Relaxed structures: I-42m Ag2ZnSnS4(001) on I4/mmm Sr4P2O(001)

4 cells of Ag2ZnSnS4(001) on 5 of Sr4P2O(001), with [100] along [2-10]; the film is strained by −1.6% and −1.6% in the plane and +2.0% along its normal. The learned potential PET-MAD placed the film on the substrate, for up to three pairs of terminations. DFT then relaxed up to 6 Å on each side of the interface, with the rest of the substrate held and the rest of the film rigid, and the same atoms of each slab alone.

The interface (32 Ag, 15 O, 30 P, 64 S, 16 Sn, 60 Sr and 16 Zn atoms), relaxed in r2SCAN+rVV10:
233
Lattice="4.796 9.592 0 -9.592 4.796 0 0 0 60.48" pbc="T T F"
Sr 0.003 0.01 7.085
Sr -4.793 4.806 7.085
Sr 0.003 4.806 7.085
Sr -4.793 9.601 7.085
Sr 0.003 9.601 7.085
P -2.405 2.393 7.651
P -7.2 7.189 7.651
P -2.404 7.189 7.651
P 2.391 7.189 7.651
P -2.405 11.985 7.651
O -4.797 4.795 9.677
O -0.001 4.795 9.677
O -4.797 9.591 9.677
O -0.001 9.591 9.677
O 4.795 9.591 9.677
Sr -0.003 2.398 9.797
Sr -7.195 4.796 9.794
Sr -2.399 4.796 9.794
Sr 2.397 4.796 9.794
Sr -4.799 7.194 9.797
Sr -0.003 7.194 9.797
Sr -2.399 9.592 9.794
Sr 2.397 9.592 9.794
Sr -4.799 11.99 9.797
Sr -0.003 11.99 9.797
P -2.398 2.398 12.005
P -7.194 7.194 12.005
P -2.398 7.194 12.005
P 2.398 7.194 12.005
P -2.398 11.99 12.005
Sr 0 0 12.641
Sr -4.796 4.796 12.641
Sr 0 4.796 12.641
Sr -4.796 9.592 12.641
Sr 0 9.592 12.641
Sr -2.398 2.398 15.033
Sr -7.194 7.194 15.033
Sr -2.398 7.194 15.033
Sr 2.398 7.194 15.033
Sr -2.398 11.99 15.033
P 0 0 15.669
P -4.796 4.796 15.669
P 0 4.796 15.669
P -4.796 9.592 15.669
P 0 9.592 15.669
Sr -4.796 2.398 17.824
O -2.398 2.398 17.824
Sr 0 2.398 17.824
Sr -7.194 4.796 17.824
Sr -2.398 4.796 17.824
Sr 2.398 4.796 17.824
O -7.194 7.194 17.824
Sr -4.796 7.194 17.824
O -2.398 7.194 17.824
Sr 0 7.194 17.824
O 2.398 7.194 17.824
Sr -2.398 9.592 17.824
Sr 2.398 9.592 17.824
Sr -4.796 11.99 17.824
O -2.398 11.99 17.824
P 0 0 19.979
P -4.796 4.796 19.979
P 0 4.796 19.979
P -4.796 9.592 19.979
P 0 9.592 19.979
Sr -2.398 2.398 20.615
Sr -7.194 7.194 20.615
Sr -2.398 7.194 20.615
Sr 2.398 7.194 20.615
Sr -2.398 11.99 20.615
Sr 0 0 23.007
Sr -4.796 4.796 23.007
Sr 0 4.796 23.007
Sr -4.796 9.592 23.007
Sr 0 9.592 23.007
P -2.398 2.398 23.643
P -7.194 7.194 23.643
P -2.398 7.194 23.643
P 2.398 7.194 23.643
P -2.398 11.99 23.643
O -4.785 4.796 25.467
O -0.022 4.793 25.593
Sr 0.012 2.395 25.718
Sr 2.368 4.745 25.67
Sr 2.396 9.627 25.724
Sr -4.755 11.957 25.682
Sr -2.41 4.802 25.766
Sr 0.033 7.176 25.839
O -4.775 14.357 25.841
Sr -4.853 2.442 25.864
Sr -7.134 4.854 25.871
Sr -4.814 7.141 25.976
Sr -2.403 9.5 25.972
O -4.823 9.569 25.993
O 0.009 9.613 25.981
P -7.343 7.307 27.836
P 2.469 7.304 27.809
P -2.392 2.419 27.912
P -2.226 7.003 27.948
P -2.492 11.898 27.938
Sr -4.691 14.21 28.423
Sr -5.325 9.739 28.584
Sr 0.209 9.697 28.7
Sr 0.105 4.395 28.808
Sr -3.727 4.812 29.6
Ag -2.753 8.531 29.743
Ag -6.753 3.653 29.834
Ag -1.76 1.614 30.119
Ag 1.949 6.792 30.085
S -3.867 10.525 31.226
S -6.534 5.735 31.338
S -0.257 11.789 31.329
S 2.063 4.555 31.387
S 4.154 9.313 31.382
S 0.545 8.303 31.506
S -1.567 3.699 31.591
S -3.075 6.864 31.694
Zn -2.119 11.196 32.681
Sn -8.34 5.125 32.819
Zn 2.427 8.684 32.848
Sn -5.649 9.953 32.818
Zn 0.347 4.051 32.901
Sn -3.367 2.755 32.97
Zn -4.897 6.25 32.963
Sn -1.186 7.53 33.004
S 3.155 6.967 34.24
S -2.856 12.854 34.198
S 0.724 2.2 34.263
S -5.28 8.093 34.326
S -1.717 9.501 34.29
S 1.991 10.446 34.33
S -4.104 4.566 34.373
S -0.408 5.71 34.368
Ag -1.069 1.564 35.982
Ag -5.865 3.962 35.982
Ag -2.267 5.159 35.983
Ag 1.329 6.36 35.982
Ag -7.063 7.556 35.983
Ag -3.467 8.758 35.982
Ag 0.131 9.954 35.983
Ag -4.665 12.352 35.983
S -1.716 3.341 37.659
S 1.978 4.579 37.657
S -6.512 5.739 37.659
S -2.818 6.977 37.657
S 0.682 8.137 37.659
S 4.376 9.375 37.657
S -4.114 10.535 37.659
S -0.42 11.773 37.657
Zn -3.466 2.758 39.081
Sn 0.133 3.956 39.081
Zn -8.262 5.156 39.081
Sn -4.663 6.354 39.081
Zn -1.068 7.554 39.081
Sn 2.531 8.752 39.081
Zn -5.864 9.952 39.081
Sn -2.265 11.15 39.081
S 0.751 2.109 40.505
S -4.045 4.507 40.505
S -0.485 5.804 40.505
S 3.149 6.905 40.505
S -5.281 8.202 40.505
S -1.647 9.303 40.505
S 1.913 10.6 40.505
S -2.883 12.998 40.505
Ag -1.068 1.562 42.179
Ag -5.864 3.959 42.179
Ag -2.268 5.161 42.178
Ag 1.33 6.357 42.179
Ag -7.064 7.559 42.178
Ag -3.466 8.755 42.179
Ag 0.13 9.957 42.178
Ag -4.666 12.355 42.178
S -1.619 3.38 43.852
S 1.881 4.54 43.854
S -6.415 5.778 43.852
S -2.915 6.938 43.854
S 0.779 8.176 43.852
S 4.279 9.336 43.854
S -4.017 10.574 43.852
S -0.517 11.734 43.854
Sn -3.464 2.757 45.276
Zn 0.131 3.957 45.276
Sn -8.26 5.155 45.276
Zn -4.665 6.355 45.276
Sn -1.066 7.553 45.276
Zn 2.529 8.753 45.276
Sn -5.862 9.951 45.276
Zn -2.267 11.151 45.276
S 0.714 2.207 46.7
S -4.082 4.605 46.7
S -0.448 5.706 46.701
S 3.112 7.003 46.7
S -5.244 8.104 46.701
S -1.684 9.401 46.7
S 1.95 10.502 46.701
S -2.846 12.9 46.701
Ag -1.069 1.564 48.373
Ag -5.865 3.962 48.373
Ag -2.267 5.159 48.374
Ag 1.329 6.36 48.373
Ag -7.063 7.556 48.374
Ag -3.467 8.758 48.373
Ag 0.131 9.954 48.374
Ag -4.665 12.352 48.374
S -1.734 3.362 50.048
S 2.012 4.564 50.046
S -6.53 5.76 50.048
S -2.784 6.962 50.046
S 0.664 8.158 50.048
S 4.41 9.36 50.046
S -4.132 10.556 50.048
S -0.386 11.758 50.046
Zn -3.458 2.757 51.523
Sn 0.142 3.957 51.453
Zn -8.254 5.155 51.523
Sn -4.654 6.355 51.453
Zn -1.06 7.553 51.523
Sn 2.54 8.753 51.453
Zn -5.856 9.951 51.523
Sn -2.256 11.151 51.453
S 0.414 2.027 52.93
S -4.382 4.425 52.93
S -0.126 5.888 52.927
S 2.812 6.823 52.93
S -4.922 8.286 52.927
S -1.984 9.221 52.93
S 2.272 10.684 52.927
S -2.524 13.082 52.927
Ag -2.253 5.152 53.385
Ag -7.049 7.55 53.385
Ag 0.145 9.948 53.385
Ag -4.651 12.346 53.385

The strained slab of I-42m Ag2ZnSnS4(001) alone (32 Ag, 64 S, 16 Sn and 16 Zn atoms), relaxed in r2SCAN+rVV10:
128
Lattice="4.796 9.592 0 -9.592 4.796 0 0 0 35.84" pbc="T T F"
Ag -1.068 1.539 6.714
Ag -5.864 3.937 6.715
Ag 1.33 6.336 6.713
Ag -3.466 8.733 6.714
S -1.754 3.682 7.173
S 2.028 4.196 7.168
S -6.553 6.079 7.173
S -2.771 6.593 7.169
S 0.641 8.478 7.172
S 4.423 8.991 7.169
S -4.152 10.876 7.172
S -0.371 11.389 7.168
Sn -3.46 2.737 8.645
Zn 0.14 3.933 8.575
Sn -8.258 5.133 8.646
Zn -4.66 6.332 8.575
Sn -1.063 7.531 8.646
Zn 2.534 8.73 8.575
Sn -5.858 9.932 8.645
Zn -2.259 11.126 8.575
S 0.698 2.199 10.052
S -4.098 4.599 10.052
S -0.412 5.674 10.051
S 3.096 6.996 10.052
S -5.208 8.075 10.051
S -1.7 9.393 10.052
S 1.986 10.473 10.051
S -2.81 12.869 10.05
Ag -1.056 1.536 11.724
Ag -5.851 3.934 11.724
Ag -2.253 5.13 11.725
Ag 1.343 6.332 11.724
Ag -7.049 7.528 11.725
Ag -3.454 8.729 11.724
Ag 0.145 9.926 11.725
Ag -4.651 12.324 11.725
S -1.703 3.313 13.4
S 1.991 4.55 13.398
S -6.499 5.711 13.4
S -2.805 6.948 13.398
S 0.695 8.109 13.4
S 4.389 9.346 13.398
S -4.101 10.507 13.4
S -0.407 11.744 13.398
Zn -3.453 2.729 14.823
Sn 0.147 3.928 14.822
Zn -8.249 5.127 14.823
Sn -4.649 6.326 14.822
Zn -1.055 7.525 14.823
Sn 2.545 8.724 14.822
Zn -5.851 9.923 14.823
Sn -2.251 11.122 14.822
S 0.764 2.081 16.247
S -4.032 4.479 16.247
S -0.472 5.776 16.246
S 3.162 6.877 16.247
S -5.268 8.174 16.246
S -1.634 9.275 16.247
S 1.926 10.572 16.246
S -2.87 12.97 16.246
Ag -1.054 1.533 17.92
Ag -5.85 3.931 17.92
Ag -2.255 5.133 17.919
Ag 1.344 6.329 17.92
Ag -7.051 7.53 17.919
Ag -3.452 8.727 17.92
Ag 0.143 9.928 17.919
Ag -4.652 12.326 17.919
S -1.606 3.351 19.593
S 1.894 4.512 19.596
S -6.402 5.749 19.593
S -2.902 6.91 19.596
S 0.792 8.147 19.593
S 4.292 9.308 19.596
S -4.004 10.545 19.593
S -0.504 11.705 19.596
Sn -3.45 2.729 21.018
Zn 0.144 3.928 21.018
Sn -8.246 5.127 21.018
Zn -4.652 6.326 21.018
Sn -1.052 7.525 21.018
Zn 2.542 8.724 21.018
Sn -5.848 9.923 21.018
Zn -2.254 11.122 21.018
S 0.727 2.179 22.441
S -4.069 4.577 22.441
S -0.435 5.678 22.442
S 3.125 6.974 22.441
S -5.231 8.076 22.442
S -1.671 9.373 22.441
S 1.963 10.474 22.442
S -2.833 12.872 22.442
Ag -1.056 1.536 24.114
Ag -5.851 3.934 24.114
Ag -2.253 5.13 24.115
Ag 1.343 6.332 24.114
Ag -7.049 7.528 24.115
Ag -3.454 8.729 24.114
Ag 0.145 9.926 24.115
Ag -4.651 12.324 24.115
S -1.72 3.334 25.789
S 2.026 4.536 25.788
S -6.516 5.732 25.789
S -2.77 6.934 25.788
S 0.678 8.13 25.789
S 4.424 9.332 25.788
S -4.118 10.528 25.789
S -0.372 11.73 25.788
Sn 0.155 3.929 27.194
Sn -4.641 6.327 27.194
Sn 2.553 8.724 27.194
Sn -2.243 11.123 27.194
Zn -3.445 2.728 27.265
Zn -8.241 5.126 27.265
Zn -1.047 7.524 27.265
Zn -5.843 9.922 27.265
S 0.427 1.999 28.672
S -4.369 4.397 28.672
S -0.113 5.86 28.668
S 2.825 6.795 28.672
S -4.909 8.258 28.668
S -1.971 9.193 28.672
S 2.285 10.656 28.668
S -2.511 13.054 28.668
Ag -2.24 5.123 29.127
Ag -7.035 7.521 29.127
Ag 0.158 9.919 29.127
Ag -4.638 12.317 29.127
